Relaxed structures from a DFT study of the 180° domain wall on (10-10) in wurtzite Ga0.750Sc0.250N

They can include metastable forms and reference structures, such as a clean host or a free molecule. Learned potentials proposed many of the starting structures, and made any amorphous part.

The alloy with the wall at one place (81 Ga, 108 N and 27 Sc atoms), relaxed in r2SCAN+rVV10:
216
Lattice="10.3894 0 0 0 9.8012 0 -0.0054 1.6276 25.5316" pbc="T T T"
N 2.849 2.497 0.923
N 8.074 2.497 0.939
N 2.767 8.78 0.912
N 8.049 8.775 0.924
Ga 4.831 2.391 0.98
Ga 10.048 2.417 1.014
Ga 4.833 5.651 1.013
Sc 10.142 8.819 0.977
Ga 4.817 8.852 0.972
Ga 10.072 5.613 1.062
N 2.874 5.654 1.105
N 8.086 5.658 1.068
N 5.381 0.719 1.792
Sc 7.489 0.719 1.823
N 0.157 0.795 1.948
Sc 2.264 0.753 1.857
N 0.291 4.004 1.918
Ga 2.238 4.046 1.897
N 5.477 4.011 1.893
Ga 7.435 4.053 1.889
Ga 7.432 7.246 1.931
N 5.462 7.257 1.917
N 0.316 7.134 2.037
Ga 2.251 7.221 1.981
N 2.882 4.093 3.725
N 8.082 4.105 3.73
N 2.838 0.643 3.816
Sc 4.895 0.695 3.797
N 8.006 0.651 3.848
Ga 9.985 0.72 3.822
Ga 10.024 4.038 3.772
Ga 4.824 4.06 3.768
Ga 4.83 7.217 3.785
Ga 10.029 7.223 3.847
N 2.868 7.276 3.843
N 8.08 7.252 3.804
N 0.172 2.384 4.678
Sc 2.288 2.386 4.738
Ga 2.243 5.63 4.712
N 5.478 5.631 4.723
Ga 7.436 5.652 4.711
N 5.538 8.759 4.668
Ga 7.467 8.826 4.75
Ga 2.2 8.884 4.749
Sc 7.466 2.425 4.773
N 5.348 2.477 4.781
N 0.276 5.616 4.774
N 0.223 8.882 4.755
N 2.916 5.515 6.541
Ga 4.86 5.572 6.599
N 8.041 5.597 6.585
Ga 10.002 5.636 6.626
Sc 4.933 8.86 6.61
Ga 9.978 8.853 6.639
N 2.857 8.958 6.576
Ga 4.795 2.42 6.66
N 8.061 2.399 6.731
Sc 10.112 2.374 6.704
N 7.994 8.871 6.658
N 2.806 2.34 6.754
N 5.505 0.827 7.499
Sc 2.251 7.236 7.529
N 0.268 0.583 7.61
Ga 2.22 0.678 7.602
Ga 7.447 0.767 7.56
Ga 2.253 4.009 7.585
N 5.465 4.005 7.581
Ga 7.418 4.011 7.587
N 0.306 4.138 7.636
N 5.469 7.125 7.63
N 0.169 7.248 7.563
Ga 7.435 7.183 7.567
Ga 10.031 0.711 9.435
N 8.06 0.816 9.406
N 2.914 3.937 9.397
Ga 4.853 4.011 9.439
N 8.05 4.006 9.432
Ga 10.011 4.044 9.447
N 8.066 7.128 9.401
Ga 10.01 7.206 9.445
N 2.775 0.69 9.477
Sc 4.86 0.735 9.456
Ga 4.854 7.235 9.482
N 2.897 7.327 9.475
N 0.272 2.375 10.251
Ga 2.224 2.366 10.304
Ga 7.441 2.406 10.362
N 5.496 2.45 10.392
N 0.237 5.627 10.427
N 5.42 5.621 10.414
Ga 7.409 5.577 10.371
N 5.491 8.812 10.426
N 0.181 8.864 10.421
Ga 2.184 8.88 10.393
Sc 7.558 8.875 10.404
Sc 2.315 5.614 10.46
N 8.008 2.344 12.23
Ga 4.828 2.415 12.201
N 2.842 2.47 12.165
N 8.091 5.525 12.194
N 2.864 8.794 12.207
Ga 4.825 8.845 12.25
Sc 10.087 2.353 12.26
Ga 4.842 5.639 12.299
Ga 10.035 5.628 12.291
Ga 10.053 8.894 12.345
N 8.103 8.978 12.397
N 2.894 5.633 12.459
N 5.518 3.994 13.066
Ga 7.455 3.961 13.141
Ga 2.222 3.996 13.238
N 0.234 7.25 13.248
Ga 2.216 7.277 13.234
N 5.424 7.273 13.208
Sc 2.394 10.522 13.235
N 5.36 10.544 13.195
Ga 7.38 10.588 13.206
N 0.271 4.072 13.282
Sc 7.498 7.205 13.25
N 0.332 10.456 13.267
Sc 4.92 3.894 15.026
N 8.106 10.669 15.014
N 2.868 3.845 15.056
N 8.023 4 15.06
Ga 10.024 4.01 15.142
Ga 4.804 7.344 15.053
N 2.856 7.418 15.063
Ga 4.839 10.502 15.15
Ga 10.049 10.551 15.094
N 8.133 7.125 15.209
Ga 10.073 7.219 15.164
N 2.902 10.529 15.256
N 5.333 5.695 15.905
N 0.254 2.358 16.012
Ga 7.475 2.382 15.999
N 0.316 5.604 16.021
Sc 2.421 5.622 16.009
Ga 7.384 5.572 16.018
N 0.202 8.912 16.043
N 5.454 8.896 15.987
Sc 7.559 8.927 16.014
N 5.505 2.233 16.081
Ga 2.252 2.337 16.052
Ga 2.24 8.933 16.058
N 7.532 2.42 17.94
N 7.413 5.506 17.946
Ga 0.33 2.346 17.979
Ga 5.549 2.292 18.024
N 2.315 2.35 18.013
Ga 0.412 5.602 17.958
Sc 5.32 5.576 17.968
Ga 0.346 8.902 18.013
N 2.329 8.899 18.021
Ga 5.5 8.94 17.954
N 7.474 8.917 18.038
N 2.466 5.595 18.103
Ga 8.131 3.984 18.849
N 10.088 4 18.775
N 10.187 7.223 18.811
Sc 8.105 7.194 18.879
Ga 2.958 7.303 18.933
N 4.907 7.376 18.855
Ga 2.948 10.535 18.905
N 10.197 10.529 18.944
N 4.896 3.808 18.989
Ga 2.963 3.901 18.975
N 4.923 10.508 18.953
Sc 8.122 10.572 18.981
N 2.349 3.936 20.813
Ga 5.582 3.901 20.805
Sc 0.276 3.96 20.795
N 7.579 3.958 20.784
Sc 0.352 7.274 20.825
N 2.462 7.276 20.833
Sc 5.477 7.305 20.832
Ga 0.383 10.54 20.838
N 2.343 10.555 20.785
N 7.587 7.262 20.909
Ga 5.524 10.551 20.869
N 7.461 10.554 20.945
N 4.909 5.502 21.649
Ga 2.971 5.558 21.686
Ga 2.971 8.961 21.73
N 4.938 2.348 21.803
Ga 8.131 2.341 21.816
N 10.078 2.276 21.799
Ga 2.981 2.35 21.756
Ga 8.141 5.591 21.767
Ga 8.13 8.94 21.785
N 4.896 9.011 21.845
N 10.084 8.977 21.768
N 10.093 5.62 21.864
N 2.358 5.529 23.542
N 2.284 9.008 23.526
Ga 0.364 2.348 23.63
N 2.313 2.348 23.618
N 7.543 5.537 23.599
Sc 5.475 5.578 23.639
Ga 0.358 8.951 23.593
N 7.491 8.977 23.614
Ga 5.558 2.318 23.681
N 7.515 2.369 23.685
Ga 0.392 5.574 23.676
Ga 5.541 8.951 23.684
Ga 2.93 3.958 24.503
Ga 8.168 3.991 24.527
Sc 8.159 7.265 24.548
Ga 2.931 10.528 24.486
Ga 8.151 10.53 24.51
N 10.125 10.536 24.457
N 4.897 3.871 24.585
N 10.164 3.962 24.57
Sc 2.769 7.296 24.577
N 4.937 7.342 24.594
N 10.335 7.273 24.608
N 4.904 10.533 24.566
